Relaxed surfaces of BAs (P42/mnm)

Miller indices refer to the conventional cell with roughly a = 5.9 Å, c = 3.4 Å. A slab's termination, or an adsorbate's site, needn't be the most stable one. Unless it was free, the lattice is the bulk crystal's, which may come from another functional.

A (100) slab (12 As and 12 B atoms), relaxed in r2SCAN:
24
Lattice="3.3712 0 0 0 5.8567 0 0 0 29.3735" pbc="T T F"
As 1.686 1.094 6.913
B 1.686 5.056 7.33
As 0 4.03 7.73
B 0 1.901 7.771
As 0 1.873 9.89
B 0 3.96 9.892
B 1.686 1.055 10.722
As 1.686 4.812 10.688
As 1.686 1.059 12.829
B 1.686 4.819 12.796
As 0 3.988 13.617
B 0 1.885 13.654
B 0 3.972 15.719
As 0 1.869 15.756
As 1.686 4.797 16.545
B 1.686 1.038 16.577
As 1.686 1.045 18.685
B 1.686 4.802 18.651
B 0 1.897 19.481
As 0 3.984 19.484
As 0 1.826 21.644
B 0 3.955 21.603
B 1.686 0.801 22.044
As 1.686 4.762 22.46

A (001) slab (16 As and 16 B atoms), relaxed in r2SCAN:
32
Lattice="5.8567 0 0 0 5.8567 0 0 0 25.6792" pbc="T T F"
As 1.8 1.8 6.785
As 4.056 4.056 6.785
B 3.707 2.149 7.283
B 2.149 3.707 7.283
B 1.041 1.041 8.585
As 4.79 1.067 8.621
As 1.067 4.79 8.621
B 4.816 4.816 8.585
As 1.862 1.862 10.296
B 3.965 1.892 10.326
B 1.892 3.965 10.326
As 3.995 3.995 10.296
B 1.038 1.038 11.988
As 4.794 1.062 12.005
As 1.062 4.794 12.005
B 4.818 4.818 11.988
As 1.866 1.866 13.674
B 3.967 1.89 13.691
B 1.89 3.967 13.691
As 3.991 3.991 13.674
B 1.037 1.037 15.353
As 4.79 1.066 15.383
As 1.066 4.79 15.383
B 4.82 4.82 15.353
As 1.862 1.862 17.058
B 3.969 1.887 17.094
B 1.887 3.969 17.094
As 3.995 3.995 17.058
B 0.779 0.779 18.396
B 5.078 5.078 18.396
As 4.729 1.128 18.894
As 1.128 4.729 18.894
